Relaxed surfaces of Ti4B4NGe (R3m)

Miller indices refer to the conventional cell with roughly a = 3.0 Å, c = 38.9 Å. A slab's termination, or an adsorbate's site, needn't be the most stable one. Unless it was free, the lattice is the bulk crystal's, which may come from another functional.

A (0001) slab (4 B, 1 Ge, 1 N and 4 Ti atoms), relaxed in r2SCAN with the first 5 atoms held:
10
Lattice="3.0232 0 0 -1.5116 2.6182 0 0 0 25.547" pbc="T T F"
Ti 0 0 10.526
B 1.512 0.873 12.115
B 0 1.745 12.15
Ti 0 0 13.779
N 1.512 0.873 15.029
Ti 0 0 7.367
B 1.512 0.873 8.898
B 0 1.745 8.898
Ti 0 1.745 16.104
Ge 0 0 18.359

A (0 1 -1 11) slab (20 B, 5 Ge, 5 N and 20 Ti atoms), relaxed in r2SCAN with the first 13 atoms held:
50
Lattice="3.0232 0 0 1.5116 16.0964 0 0 0 23.9737" pbc="T T F"
B 3.023 2.242 10.319
Ge 3.023 13.864 10.256
B 1.512 5.366 11.553
B 3.023 1.194 11.715
Ti 3.023 7.194 11.825
Ti 3.023 10.124 11.826
N 1.512 8.718 11.869
Ti 1.512 3.022 11.986
B 3.023 4.818 12.233
Ti 1.512 15.007 12.193
B 1.512 0.68 12.421
Ge 1.512 12.302 12.358
B 3.023 3.804 13.655
B 1.512 8.569 7.451
B 3.023 4.427 7.589
N 1.512 11.823 7.604
Ti 3.023 10.311 7.725
Ti 1.512 6.154 7.828
Ti 3.023 13.159 7.777
Ge 1.512 15.53 7.815
B 3.023 7.948 7.873
Ti 3.023 2.064 8.051
B 1.512 3.81 8.051
B 3.023 6.926 9.422
B 1.512 2.767 9.612
Ti 1.512 8.728 9.766
N 3.023 10.233 9.778
Ti 1.512 11.656 9.757
Ti 3.023 4.581 9.908
Ti 1.512 0.459 10.06
B 1.512 6.375 10.118
B 3.023 15.735 13.842
Ti 1.512 5.621 13.898
Ti 1.512 8.562 13.919
N 3.023 7.156 13.972
Ti 3.023 1.471 14.063
B 1.512 3.257 14.345
Ti 3.023 13.449 14.301
Ge 3.023 10.722 14.514
B 1.512 15.221 14.57
B 1.512 2.266 15.882
Ti 3.023 4.104 15.912
Ti 3.023 6.948 15.994
B 1.512 14.185 16.039
N 1.512 5.6 16.116
Ti 3.023 16.06 16.161
B 3.023 1.677 16.386
Ti 1.512 11.949 16.438
B 3.023 13.574 16.569
Ge 1.512 9.207 16.68

A (0 1 -1 14) slab (24 B, 6 Ge, 6 N and 24 Ti atoms), relaxed in r2SCAN with the first 23 atoms held:
60
Lattice="3.0232 0 0 0 17.7825 0 0 0 26.1627" pbc="T T F"
Ge 0 11.264 11.204
B 0 16.293 11.155
Ti 0 13.97 11.36
B 1.512 2.673 11.487
Ti 1.512 0.294 11.64
B 1.512 15.7 11.795
Ti 0 4.456 11.973
B 0 2.048 12.097
N 1.512 5.964 12.197
Ti 0 7.365 12.321
Ge 1.512 9.465 13.106
B 1.512 14.494 13.057
Ti 1.512 12.171 13.262
B 0 0.874 13.389
Ti 0 16.278 13.542
B 0 13.901 13.697
Ti 1.512 2.657 13.875
B 1.512 0.249 14
N 0 4.165 14.1
Ti 1.512 5.566 14.223
Ge 0 7.666 15.008
B 0 12.695 14.959
Ti 0 10.372 15.164
B 0 2.208 7.46
Ti 0 17.647 7.632
B 1.512 6.332 7.788
B 1.512 1.576 7.889
Ti 1.512 3.904 7.888
B 0 5.669 8.135
Ti 0 8.022 8.262
N 1.512 9.529 8.308
Ti 0 10.831 8.642
Ge 1.512 13.104 9.128
B 1.512 0.356 9.257
Ti 1.512 15.807 9.439
B 0 4.48 9.564
Ti 0 2.108 9.773
B 0 17.521 9.884
Ti 1.512 6.224 10.113
B 1.512 3.851 10.187
N 0 7.715 10.292
Ti 1.512 9.132 10.435
B 1.512 16.846 15.291
Ti 1.512 14.481 15.415
B 1.512 12.098 15.636
Ti 0 0.823 15.744
B 0 16.219 15.91
N 1.512 2.355 16.004
Ti 0 3.757 16.111
B 1.512 10.893 16.98
Ti 1.512 8.617 17.061
Ge 1.512 5.862 17.174
Ti 0 12.73 17.313
B 0 15.045 17.316
B 0 10.216 17.424
Ti 1.512 16.861 17.565
B 1.512 14.403 17.745
N 0 0.523 17.944
Ti 1.512 1.877 17.948
Ge 0 4.052 18.838

A (01-18) slab (20 B, 5 Ge, 5 N and 20 Ti atoms), relaxed in r2SCAN with the first 20 atoms held:
50
Lattice="3.0232 0 0 0 14.686 0 0 0 25.8812" pbc="T T F"
B 1.512 5.665 10.821
Ti 0 7.513 10.828
B 1.512 9.326 10.815
Ti 1.512 3.474 11.621
B 0 5.257 11.593
Ti 0 13.274 11.957
Ge 1.512 0.82 12.171
N 1.512 11.889 12.2
B 1.512 8.526 12.367
Ti 0 10.375 12.374
B 0 4.42 13.124
Ti 1.512 6.268 13.131
B 0 8.081 13.119
Ti 0 2.229 13.924
B 1.512 4.013 13.896
Ti 1.512 12.029 14.26
N 0 10.644 14.504
Ge 0 14.261 14.474
B 0 7.281 14.671
Ti 1.512 9.13 14.677
Ti 0 0.938 7.522
N 1.512 14.275 7.541
Ge 1.512 3.17 7.622
B 1.512 11.083 7.853
Ti 0 12.825 7.872
B 0 10.535 8.362
B 0 7.045 8.583
Ti 1.512 8.764 8.572
B 1.512 6.521 9.17
Ti 0 4.759 9.268
Ti 1.512 14.477 9.698
Ge 0 2.082 9.863
N 0 13.073 9.91
B 0 9.761 10.044
Ti 1.512 11.586 10.125
B 1.512 3.19 15.444
Ti 0 5.028 15.406
B 1.512 6.834 15.427
Ti 1.512 0.977 16.201
B 0 2.783 16.229
Ti 0 10.688 16.562
Ti 0 7.882 16.868
N 1.512 9.369 16.862
Ge 1.512 12.894 16.968
B 1.512 6.071 17.092
Ti 1.512 3.836 17.685
B 0 5.555 17.673
B 0 1.978 17.817
B 1.512 1.454 18.441
Ti 0 14.545 18.451
